Relaxed structures from a DFT study of an As dangling bond (backed by two Ga and one In) near the interface of Al2O3 on In0.5Ga0.5As(110)

They can include metastable forms and reference structures, such as a clean host or a free molecule. Learned potentials proposed many of the starting structures, and made any amorphous part.

A reaction's end (Al60As54Ga30H5In24O90, charge +1), relaxed in r2SCAN:
263
Lattice="11.849 0 0 0 12.4576 0 0.4713 -0.3127 30.4117" pbc="T T T"
As 1.699 4.185 0.102
As 7.27 8.172 0.113
As 1.687 8.286 0.138
As 1.759 0.053 0.256
As 7.832 4.118 0.431
Ga 3.148 6.234 0.464
Ga 9.109 1.877 0.613
Ga 8.894 6.442 0.63
Ga 8.793 9.973 0.616
Ga 2.929 2.21 0.762
Ga 2.817 10.335 0.778
As 7.747 12.269 0.819
H 8.564 12.262 2.093
In 0.27 4.188 2.323
H 10.756 11.442 2.279
In 0.386 8.218 2.395
In 0.562 0.296 2.535
In 6.165 4.197 2.515
As 10.46 6.252 2.53
In 6.072 8.212 2.46
As 10.506 2.079 2.62
As 4.503 2.159 2.628
As 4.45 6.175 2.58
As 10.261 10.024 2.612
As 4.446 10.279 2.6
In 5.864 12.428 2.711
As 1.707 4.141 4.569
As 7.708 4.132 4.628
Ga 9.082 6.206 4.641
As 1.763 8.241 4.623
As 7.634 8.234 4.59
As 1.825 -0.041 4.745
As 7.618 -0.016 4.681
Ga 9.04 2.043 4.68
Ga 3.125 2.113 4.718
Ga 3.149 6.168 4.66
Ga 3.135 10.295 4.694
Ga 8.932 10.331 4.729
As 10.387 2.048 6.74
In 0.144 4.121 6.683
In 6.106 4.126 6.732
As 4.469 6.168 6.731
As 10.394 6.19 6.726
In 6.073 8.233 6.715
In 0.133 8.262 6.688
As 4.498 10.328 6.732
As 10.382 10.343 6.713
In 0.114 -0.026 6.75
In 6.062 -0.025 6.803
As 4.483 2.065 6.774
As 1.735 -0.042 8.798
Ga 9.029 2.04 8.835
Ga 3.08 2.052 8.839
As 1.709 4.114 8.787
As 7.672 4.112 8.826
Ga 3.082 6.183 8.783
Ga 9.038 6.186 8.823
As 1.721 8.265 8.765
As 7.677 8.257 8.783
Ga 3.095 10.333 8.775
Ga 9.024 10.346 8.794
As 7.667 -0.033 8.853
As 4.465 6.174 10.817
As 4.491 10.33 10.794
As 10.374 10.341 10.845
In 6.043 -0.024 10.928
In 11.985 -0.039 10.889
As 4.443 2.038 10.909
As 10.378 2.035 10.907
In 6.059 4.101 10.909
In 11.988 4.097 10.904
As 10.395 6.179 10.896
In 6.064 8.241 10.859
In 11.985 8.268 10.87
As 1.769 -0.082 12.938
Ga 3.116 6.177 12.876
As 1.767 8.263 12.913
Ga 3.165 10.327 12.863
Ga 8.919 10.359 12.854
As 7.596 -0.006 13.022
Ga 3.118 2.012 13.026
Ga 8.985 2.038 12.983
As 1.771 4.097 12.959
As 7.614 4.117 13.021
Ga 9.005 6.177 12.968
As 7.624 8.235 12.955
In 11.852 -0.111 14.872
In 11.949 8.331 14.949
As 10.266 10.293 14.859
As 4.582 10.394 14.868
As 10.456 2.049 14.981
In 12.043 4.101 15.047
As 4.383 6.166 14.981
As 10.44 6.175 15
In 6.005 8.217 15.042
In 6.006 4.09 15.138
As 4.455 2.002 15.158
In 6.231 -0.003 15.316
Ga 2.615 6.462 16.689
Ga 3.035 10.328 16.738
As 1.61 -0.087 16.92
Ga 8.912 10.266 16.922
Ga 2.797 2.034 17.019
As 7.922 3.835 16.988
Ga 9.017 6.026 17.008
As 7.57 8.063 17.164
As 1.395 8.501 17.15
Ga 9.591 1.767 17.308
As 1.503 4.265 17.324
As 7.806 -0.019 17.442
H 4.008 10.466 17.979
H 7.161 3.991 18.289
O 3.585 6.628 18.328
O 10.321 9.977 18.28
O 10.814 2.811 18.448
O 3.396 1.436 18.897
O 9.971 5.536 18.852
O 10.458 0.477 19.028
O 4.973 4.048 19.136
Al 11.337 4.428 19.087
Al 10.97 11.334 19.198
Al 2.096 0.128 19.284
Al 3.78 5.266 19.398
Al 3.851 7.829 19.584
Al 7.027 8.426 19.609
O 5.151 9.008 19.574
Al 9.727 9.087 19.714
O 8.036 9.856 19.677
O 0.778 11.17 19.726
O 8.75 7.645 19.871
Al 11.16 1.811 19.957
Al 4.016 2.666 19.991
O 6.254 11.546 20.066
O 2.767 4.065 20.235
Al 8.989 6.012 20.247
O 3.185 11.265 20.249
O 1.097 1.35 20.267
Al 4.841 10.595 20.32
O 5.925 2.28 20.416
Al 6.236 3.997 20.392
O 0.7 5.686 20.411
O 2.284 8.351 20.353
O 7.338 5.37 20.535
O 4.505 6.478 20.53
Al 1.869 10.094 20.532
O 10.934 3.592 20.736
O 11.269 8.525 20.664
Al 6.302 0.655 20.757
O 10.056 10.733 20.758
Al 8.086 11.18 20.759
Al 0.774 7.38 20.893
O 8.033 0.506 21.107
O 6.683 7.928 21.386
Al 1.649 4.597 21.494
Al 5.928 6.301 21.606
O 10.658 1.176 21.686
O 3.54 2.127 21.678
Al 1.849 1.77 21.793
O 5.439 4.476 21.921
O 9.814 5.916 21.869
Al 11.159 9.938 21.969
O 5.235 0.395 22.084
O 1.167 9.953 22.149
O 4.962 10.165 22.099
Al 8.999 1.389 22.228
Al 10.198 4.183 22.238
O 7.744 10.463 22.392
O 1.131 3.182 22.528
Al 6.439 9.233 22.541
O 8.732 3.124 22.609
O 2.609 5.423 22.719
O 0.554 7.067 22.708
O 1.407 0.482 22.957
Al 4.813 1.959 22.994
Al 10.611 7.14 22.994
Al 11.459 0.404 23.055
O 5.187 6.574 23.177
O 10.402 8.867 23.179
Al 4.748 11.584 23.234
Al 4.31 5.01 23.335
O 11.019 11.227 23.3
O 8.919 0.42 23.713
O 11.116 4.365 23.721
Al 1.945 9.647 23.707
O 2.875 8.167 23.826
O 6.439 1.951 23.894
Al 1.945 6.605 23.91
Al 7.94 11.363 23.943
Al 7.586 3.286 24.11
O 4.262 3.4 24.051
O 3.19 10.88 24.128
O 4.085 0.722 24.172
O 6.119 8.722 24.18
O 6.241 11.664 24.198
Al 0.455 2.976 24.3
O 11.17 1.537 24.372
Al 4.511 7.635 24.401
Al 2.338 0.546 24.479
O 10.107 6.696 24.617
Al 10.7 10.023 24.598
O 6.915 4.736 24.667
O 3.582 6.014 24.913
O 0.679 9.661 24.911
O 2.049 2.216 24.972
O 8.847 10.255 24.959
Al 9.496 1.259 25.225
Al 5.994 0.659 25.264
Al 11.212 5.318 25.257
O 8.808 2.899 25.355
O 0.887 6.38 25.387
Al 3.684 2.77 25.582
O 12.071 3.824 25.861
Al 6.536 8.495 25.896
O 2.027 -0.229 26.027
O 7.701 0.451 25.966
Al 3.308 11.002 25.962
O 7.501 6.996 26.077
Al 9.251 7.014 26.143
O 4.803 8.166 26.13
Al 6.83 5.293 26.297
O 4.908 11.444 26.319
O 5.019 1.797 26.352
O 10.76 10.316 26.38
Al 3.766 5.597 26.64
O 2.982 3.972 26.741
O 10.169 5.627 26.756
O 2.506 9.693 26.827
Al 0.645 9.931 26.762
Al 8.963 10.084 26.78
O 10.066 1.384 26.884
O 7.118 9.801 26.93
O 5.353 5.418 27.095
Al 1.168 6.802 27.129
Al 8.955 3.027 27.157
Al 1.31 3.659 27.248
O 9.436 8.354 27.273
O 2.883 6.945 27.438
O 7.7 4.28 27.499
Al 3.721 8.549 27.523
O 12.139 8.262 27.58
Al 7.899 0.317 27.725
Al 5.737 10.711 27.696
Al 1.74 0.313 27.782
O 0.931 1.964 27.815
O 0.722 5.259 27.945
O 0.496 11.443 27.974
O 9.054 11.445 27.988
Al 4.952 1.182 28.082
O 3.373 0.541 28.22
Al 11.074 1.84 28.229
O 6.265 -0.148 28.31
O 8.015 1.964 28.284
O 10.382 3.484 28.314
Al 10.836 5.188 28.337
O 4.716 9.566 28.505
Al 10.651 8.233 28.601
Al 10.71 11.458 28.767
Al 6.925 3.29 28.871
O 5.402 2.52 29.085
O 10.499 6.589 29.344
O 10.699 0.69 29.5
O 10.553 9.788 29.485
H 4.708 5.936 29.749

A reaction's end (Al60As54Ga30H5In24O90, charge +1), relaxed in r2SCAN:
263
Lattice="11.849 0 0 0 12.4576 0 0.4713 -0.3127 30.4117" pbc="T T T"
As 1.745 4.078 0.16
As 1.762 8.171 0.23
As 7.397 8.274 0.212
As 1.74 12.387 0.327
As 7.849 4.1 0.444
As 7.519 12.266 0.406
Ga 3.202 6.098 0.492
Ga 9.009 1.73 0.688
Ga 8.892 6.43 0.667
Ga 8.866 10.17 0.733
Ga 2.86 10.25 0.802
Ga 2.871 2.046 0.873
In 0.269 4.105 2.33
H 8.861 12.317 2.344
In 0.302 8.182 2.398
In 6.167 4.122 2.48
In 6.094 8.202 2.466
In 0.239 12.324 2.484
As 10.538 2.023 2.627
As 4.493 6.145 2.614
As 10.471 6.171 2.551
As 10.498 10.208 2.624
As 4.503 10.293 2.636
In 6.083 12.367 2.576
As 4.559 2.045 2.653
H 9.308 12.377 2.94
As 1.734 4.089 4.572
As 7.705 4.09 4.628
Ga 9.086 6.152 4.625
As 1.773 8.213 4.607
As 7.681 8.215 4.595
As 1.78 12.39 4.642
Ga 3.132 2.025 4.683
Ga 9.068 2.001 4.664
Ga 3.15 6.125 4.652
Ga 3.118 10.29 4.666
Ga 9.06 10.27 4.657
As 7.66 12.38 4.727
In 0.155 -0.056 6.689
In 0.163 4.086 6.668
In 6.104 4.092 6.708
As 4.482 6.159 6.733
As 10.405 6.166 6.723
In 0.155 8.234 6.66
In 6.092 8.223 6.678
As 4.486 10.307 6.729
As 10.409 10.322 6.731
In 6.05 -0.056 6.77
As 4.473 2.04 6.774
As 10.404 2.023 6.757
As 1.732 -0.055 8.791
As 7.664 -0.051 8.847
Ga 3.088 2.028 8.831
Ga 9.034 2.017 8.825
As 1.713 4.099 8.793
As 7.668 4.092 8.82
Ga 3.094 6.161 8.774
Ga 9.042 6.159 8.8
As 1.722 8.242 8.768
As 7.675 8.24 8.778
Ga 3.088 10.311 8.759
Ga 9.026 10.322 8.773
As 4.466 6.163 10.821
In 6.063 8.229 10.845
As 4.483 10.32 10.79
As 10.365 10.337 10.845
In 6.037 -0.038 10.908
In 11.978 -0.044 10.868
As 4.442 2.031 10.915
As 10.366 2.03 10.922
In 6.064 4.088 10.9
In 11.984 4.089 10.896
As 10.38 6.171 10.894
In 11.973 8.254 10.851
Ga 3.147 10.316 12.848
Ga 8.907 10.347 12.843
As 1.761 -0.084 12.925
Ga 3.115 6.165 12.875
As 1.756 8.25 12.9
As 7.585 -0.016 13.02
Ga 3.111 2.011 13.02
Ga 8.975 2.03 12.999
As 1.756 4.094 12.963
As 7.602 4.109 13.026
Ga 8.995 6.164 12.964
As 7.613 8.229 12.953
As 10.263 10.29 14.845
In 11.852 -0.114 14.864
In 11.928 8.313 14.924
As 4.548 10.376 14.867
As 10.44 2.037 15.009
As 4.378 6.168 14.985
As 10.415 6.165 15.002
In 6.004 8.214 15.044
In 12.031 4.097 15.057
As 4.441 2.019 15.156
In 6.013 4.093 15.153
In 6.176 -0.011 15.286
Ga 2.608 6.471 16.691
Ga 2.989 10.318 16.73
As 1.606 -0.068 16.912
Ga 8.905 10.246 16.911
Ga 2.788 2.059 17.021
As 7.923 3.819 17.011
Ga 9.012 6.018 17.031
As 1.354 8.494 17.131
As 7.559 8.062 17.174
As 1.497 4.284 17.323
As 7.798 -0.036 17.376
Ga 9.631 1.751 17.372
H 3.957 10.421 17.972
H 7.147 3.993 18.301
O 3.575 6.665 18.33
O 10.31 10.01 18.273
O 10.834 2.851 18.465
O 3.387 1.468 18.882
O 9.963 5.561 18.863
O 10.452 0.522 18.994
O 4.966 4.085 19.131
Al 11.346 4.473 19.12
Al 10.958 11.368 19.193
Al 2.091 0.156 19.283
Al 3.781 5.306 19.407
Al 3.849 7.869 19.586
Al 7.019 8.461 19.626
O 5.147 9.053 19.588
Al 9.722 9.116 19.713
O 8.03 9.891 19.678
O 0.769 11.204 19.712
O 8.741 7.676 19.869
Al 11.165 1.846 19.973
Al 4.008 2.698 19.982
O 6.251 11.589 20.052
O 2.76 4.101 20.229
O 3.18 11.292 20.238
O 1.095 1.377 20.263
Al 8.981 6.044 20.26
O 2.272 8.38 20.336
O 5.922 2.308 20.395
Al 6.228 4.027 20.391
O 0.684 5.708 20.404
Al 4.841 10.638 20.352
O 7.33 5.401 20.536
O 4.508 6.519 20.528
Al 1.858 10.124 20.522
O 11.265 8.557 20.645
O 10.052 10.768 20.749
Al 6.304 0.691 20.764
O 10.935 3.619 20.75
Al 8.08 11.207 20.773
Al 0.762 7.406 20.895
O 8.038 0.538 21.095
O 6.679 7.96 21.396
Al 1.643 4.621 21.498
Al 5.922 6.33 21.614
O 10.651 1.187 21.672
O 3.536 2.144 21.657
Al 1.845 1.788 21.798
O 5.426 4.506 21.914
O 9.807 5.943 21.875
Al 11.149 9.958 21.967
O 5.248 0.422 22.089
O 1.155 9.969 22.134
O 4.965 10.21 22.121
Al 8.997 1.415 22.234
Al 10.197 4.212 22.251
O 7.734 10.495 22.399
O 1.129 3.204 22.525
O 8.734 3.153 22.601
Al 6.433 9.261 22.561
O 2.604 5.454 22.713
O 0.548 7.089 22.707
O 1.388 0.494 22.942
Al 4.8 1.983 22.991
Al 10.607 7.153 23.016
Al 11.443 0.419 23.056
O 5.182 6.599 23.182
O 10.387 8.881 23.162
Al 4.302 5.035 23.343
O 11.009 11.239 23.297
Al 4.746 11.629 23.271
O 8.919 0.443 23.711
O 11.122 4.399 23.725
Al 1.933 9.659 23.694
O 2.876 8.187 23.823
O 6.448 1.998 23.88
Al 1.943 6.625 23.924
O 4.246 3.418 24.039
Al 7.945 11.386 23.958
O 4.056 0.748 24.139
Al 7.6 3.331 24.107
O 3.151 10.914 24.108
O 6.109 8.749 24.194
O 6.253 11.728 24.222
Al 0.449 2.989 24.307
O 11.155 1.562 24.358
Al 4.507 7.652 24.415
Al 2.323 0.535 24.468
O 10.108 6.72 24.639
Al 10.695 10.024 24.595
O 6.913 4.773 24.655
O 3.572 6.026 24.911
O 0.673 9.658 24.899
O 2.032 2.212 24.96
O 8.842 10.263 24.957
Al 9.483 1.28 25.249
Al 6.081 0.747 25.256
O 8.813 2.934 25.348
Al 11.217 5.338 25.275
O 0.889 6.401 25.402
Al 3.665 2.768 25.565
O 12.073 3.841 25.862
Al 6.532 8.51 25.912
O 2.008 -0.226 26.019
O 7.752 0.498 25.978
Al 3.257 10.977 25.954
O 7.506 7.013 26.082
O 4.804 8.152 26.142
Al 9.256 7.03 26.178
O 5.013 1.798 26.314
Al 6.837 5.311 26.298
O 4.861 11.325 26.293
O 10.758 10.278 26.368
Al 3.762 5.595 26.641
O 2.974 3.97 26.73
O 10.19 5.648 26.778
O 2.479 9.663 26.826
Al 0.628 9.912 26.774
Al 8.964 10.086 26.786
O 10.103 1.456 26.882
O 7.118 9.811 26.944
O 5.352 5.414 27.078
Al 8.979 3.052 27.161
Al 1.166 6.805 27.159
Al 1.304 3.658 27.253
O 9.425 8.362 27.312
O 7.725 4.315 27.496
O 2.884 6.939 27.451
Al 3.719 8.547 27.531
O 12.129 8.256 27.621
Al 5.705 10.705 27.694
Al 1.726 0.324 27.768
Al 7.887 0.321 27.778
O 0.921 1.977 27.831
O 9.095 11.476 27.924
O 0.734 5.253 27.969
O 0.495 11.444 27.958
Al 4.93 1.225 28.062
O 6.205 -0.113 28.202
O 3.349 0.591 28.211
Al 11.065 1.858 28.276
O 8.023 1.99 28.264
O 10.386 3.509 28.35
Al 10.845 5.204 28.367
O 4.708 9.549 28.532
Al 10.632 8.251 28.652
Al 10.718 11.47 28.773
Al 6.944 3.313 28.867
O 5.412 2.568 29.029
O 10.509 6.595 29.379
O 10.715 0.678 29.515
O 10.571 9.819 29.501
H 4.754 5.818 29.772

A reaction's end (Al60As54Ga30H5In24O90, charge +1), relaxed in r2SCAN:
263
Lattice="11.849 0 0 0 12.4576 0 0.4713 -0.3127 30.4117" pbc="T T T"
As 1.722 4.087 0.101
As 1.672 8.171 0.145
As 7.386 8.259 0.189
As 1.785 12.384 0.213
As 7.787 4.164 0.411
Ga 3.158 6.155 0.465
Ga 8.99 1.92 0.558
Ga 8.925 6.451 0.65
Ga 2.91 10.201 0.634
Ga 8.971 10.022 0.709
Ga 2.881 2.079 0.805
As 7.761 12.263 0.819
H 8.587 12.309 2.087
In 0.368 4.139 2.34
In 0.331 8.156 2.411
In 6.138 4.168 2.512
As 10.475 6.146 2.54
In 6.104 8.195 2.482
In 0.581 11.932 2.453
As 4.508 2.101 2.619
As 10.311 2.251 2.618
As 4.461 6.161 2.58
As 4.445 10.229 2.565
As 10.481 10.19 2.638
H 10.894 0.838 2.717
In 5.874 12.371 2.709
As 1.737 4.106 4.598
Ga 9.086 6.188 4.646
As 1.768 8.204 4.612
As 7.684 8.24 4.585
Ga 3.13 2.062 4.691
Ga 8.93 2.059 4.739
As 7.649 4.152 4.652
Ga 3.166 6.152 4.665
Ga 3.133 10.268 4.682
Ga 9.04 10.316 4.686
As 1.806 12.388 4.689
As 7.63 12.392 4.678
In 0.122 -0.06 6.719
As 10.382 2.019 6.729
In 0.137 4.094 6.69
As 4.474 6.171 6.742
As 10.399 6.168 6.729
In 0.151 8.235 6.682
In 6.105 8.222 6.699
As 4.506 10.301 6.716
As 10.399 10.313 6.724
In 6.07 -0.055 6.795
As 4.474 2.025 6.763
In 6.067 4.108 6.76
As 1.733 -0.054 8.78
As 7.67 -0.053 8.85
Ga 3.083 2.033 8.833
Ga 9.033 2.02 8.832
As 1.716 4.099 8.784
As 7.672 4.091 8.825
Ga 3.081 6.178 8.788
Ga 9.039 6.167 8.822
As 7.682 8.24 8.786
As 1.721 8.254 8.771
Ga 3.096 10.32 8.76
Ga 9.028 10.327 8.796
As 4.467 6.161 10.82
As 4.49 10.321 10.785
As 10.375 10.331 10.848
In 11.988 -0.052 10.876
In 6.044 -0.035 10.923
As 4.444 2.026 10.906
As 10.381 2.023 10.903
In 6.062 4.088 10.91
In 11.992 4.085 10.9
As 10.395 6.165 10.896
In 6.062 8.231 10.857
In 11.983 8.257 10.871
As 1.768 -0.087 12.93
Ga 3.117 6.171 12.878
As 1.766 8.256 12.912
Ga 3.164 10.321 12.856
Ga 8.918 10.354 12.854
As 7.595 -0.012 13.018
Ga 3.118 2.005 13.021
Ga 8.986 2.031 12.979
As 1.771 4.091 12.959
As 7.614 4.111 13.022
Ga 9.004 6.171 12.966
As 7.623 8.229 12.954
In 11.853 -0.112 14.867
In 11.947 8.331 14.947
As 10.265 10.293 14.859
As 4.58 10.393 14.863
As 10.456 2.048 14.979
In 12.041 4.103 15.046
As 4.381 6.166 14.984
As 10.436 6.176 15
In 6.004 8.217 15.04
In 6.005 4.089 15.137
As 4.454 2.002 15.155
In 6.229 -0.003 15.311
Ga 2.612 6.471 16.689
Ga 3.033 10.333 16.734
As 1.61 -0.08 16.916
Ga 8.91 10.271 16.922
Ga 2.796 2.041 17.014
As 7.92 3.841 16.989
Ga 9.012 6.034 17.008
As 1.391 8.509 17.148
As 7.565 8.071 17.168
Ga 9.585 1.773 17.303
As 1.501 4.272 17.324
As 7.803 -0.014 17.439
H 4.005 10.469 17.977
H 7.163 3.99 18.294
O 3.58 6.645 18.33
O 10.317 9.985 18.283
O 10.806 2.818 18.443
O 3.394 1.447 18.893
O 9.967 5.546 18.853
O 10.454 0.485 19.026
O 4.969 4.064 19.134
Al 11.331 4.434 19.08
Al 10.965 11.343 19.198
Al 2.092 0.14 19.28
Al 3.777 5.282 19.399
Al 3.847 7.845 19.587
Al 7.022 8.438 19.615
O 5.147 9.023 19.584
Al 9.722 9.098 19.718
O 8.031 9.868 19.684
O 0.774 11.182 19.724
O 8.744 7.657 19.873
Al 11.158 1.82 19.952
Al 4.012 2.68 19.984
O 6.25 11.56 20.068
O 2.766 4.08 20.236
Al 8.987 6.024 20.247
O 1.095 1.362 20.262
Al 4.837 10.611 20.329
O 3.182 11.28 20.251
O 5.922 2.297 20.416
Al 6.23 4.014 20.391
O 0.701 5.704 20.418
O 2.281 8.367 20.357
O 7.334 5.385 20.538
O 4.504 6.493 20.531
Al 1.865 10.11 20.534
O 10.939 3.603 20.73
O 11.262 8.536 20.67
Al 6.303 0.672 20.752
O 10.05 10.745 20.761
Al 8.081 11.193 20.764
Al 0.771 7.396 20.899
O 8.033 0.521 21.103
O 6.681 7.943 21.394
Al 1.647 4.612 21.494
Al 5.924 6.317 21.611
O 10.658 1.186 21.683
O 3.536 2.135 21.669
Al 1.845 1.78 21.788
O 5.434 4.493 21.922
O 9.814 5.929 21.868
Al 11.15 9.95 21.973
O 5.246 0.413 22.087
O 1.158 9.968 22.15
O 4.959 10.187 22.11
Al 8.999 1.401 22.225
Al 10.205 4.197 22.232
O 7.734 10.481 22.399
O 1.131 3.194 22.526
Al 6.432 9.247 22.549
O 8.738 3.139 22.599
O 2.604 5.439 22.723
O 0.551 7.088 22.716
O 1.403 0.491 22.951
Al 4.809 1.98 22.982
Al 10.607 7.153 22.996
Al 11.457 0.414 23.052
O 5.179 6.595 23.18
O 10.391 8.881 23.183
Al 4.748 11.608 23.243
Al 4.305 5.029 23.338
O 11.008 11.24 23.304
O 8.912 0.436 23.713
O 11.119 4.381 23.717
Al 1.935 9.662 23.706
O 2.87 8.185 23.837
O 6.444 1.984 23.883
Al 1.942 6.621 23.916
Al 7.934 11.378 23.949
O 4.258 3.415 24.046
Al 7.599 3.316 24.095
O 3.175 10.902 24.124
O 4.082 0.742 24.16
O 6.108 8.743 24.191
O 6.237 11.694 24.219
Al 0.455 2.988 24.296
O 11.168 1.551 24.366
Al 4.506 7.651 24.414
Al 2.339 0.547 24.472
O 6.922 4.764 24.647
O 10.106 6.709 24.62
Al 10.689 10.035 24.602
O 3.581 6.029 24.917
O 0.672 9.679 24.914
O 2.044 2.219 24.967
O 8.831 10.268 24.97
Al 6.029 0.72 25.24
Al 9.499 1.279 25.222
O 8.812 2.92 25.345
Al 11.213 5.332 25.256
O 0.887 6.392 25.393
Al 3.677 2.775 25.572
O 12.07 3.835 25.856
Al 6.531 8.515 25.905
O 2.03 -0.218 26.026
O 7.707 0.485 25.968
Al 3.288 10.992 25.961
O 7.501 7.016 26.073
O 4.8 8.183 26.149
Al 9.252 7.029 26.15
O 5.016 1.797 26.336
Al 6.833 5.313 26.279
O 4.879 11.395 26.349
O 10.747 10.315 26.383
Al 3.767 5.602 26.641
O 2.982 3.976 26.735
O 10.177 5.644 26.76
O 2.49 9.693 26.842
Al 0.63 9.937 26.768
Al 8.954 10.093 26.795
O 10.07 1.411 26.879
O 7.108 9.807 26.959
O 5.358 5.422 27.081
Al 1.168 6.808 27.139
Al 8.961 3.041 27.15
Al 1.31 3.665 27.24
O 9.428 8.363 27.288
O 2.884 6.948 27.441
O 7.707 4.298 27.475
Al 3.711 8.556 27.541
O 12.131 8.266 27.582
Al 7.886 0.333 27.729
Al 5.718 10.708 27.727
Al 1.734 0.329 27.766
O 0.924 1.976 27.809
O 0.729 5.259 27.951
O 0.479 11.472 27.955
O 9.049 11.466 27.987
Al 4.943 1.199 28.073
O 3.355 0.587 28.235
Al 11.071 1.857 28.234
O 6.252 -0.137 28.309
O 8.014 1.984 28.281
O 10.379 3.5 28.319
Al 10.841 5.199 28.34
Al 10.648 8.244 28.611
O 4.692 9.565 28.564
Al 6.913 3.322 28.84
Al 10.705 11.484 28.769
O 5.401 2.55 29.044
O 10.511 6.595 29.351
O 10.683 0.715 29.505
O 10.587 9.81 29.478
H 4.722 5.842 29.753
